Relaxed surfaces of LaOSe2Bi (R-3m)

Miller indices refer to the conventional cell with roughly a = 4.1 Å, c = 50.1 Å. A slab's termination, or an adsorbate's site, needn't be the most stable one. Unless it was free, the lattice is the bulk crystal's, which may come from another functional.

A (0001) slab (2 Bi, 2 La, 2 O and 4 Se atoms), relaxed in r2SCAN+rVV10:
10
Lattice="4.1048 0 0 -2.0524 3.5549 0 0 0 29.8184" pbc="T T F"
Se 0 0 7.833
Bi 2.052 1.185 9.386
Se 0 2.37 11.357
La 0 0 13.403
O 2.052 1.185 14.026
O 0 0 15.792
La 2.052 1.185 16.415
Se 0 2.37 18.462
Bi 0 0 20.433
Se 2.052 1.185 21.986
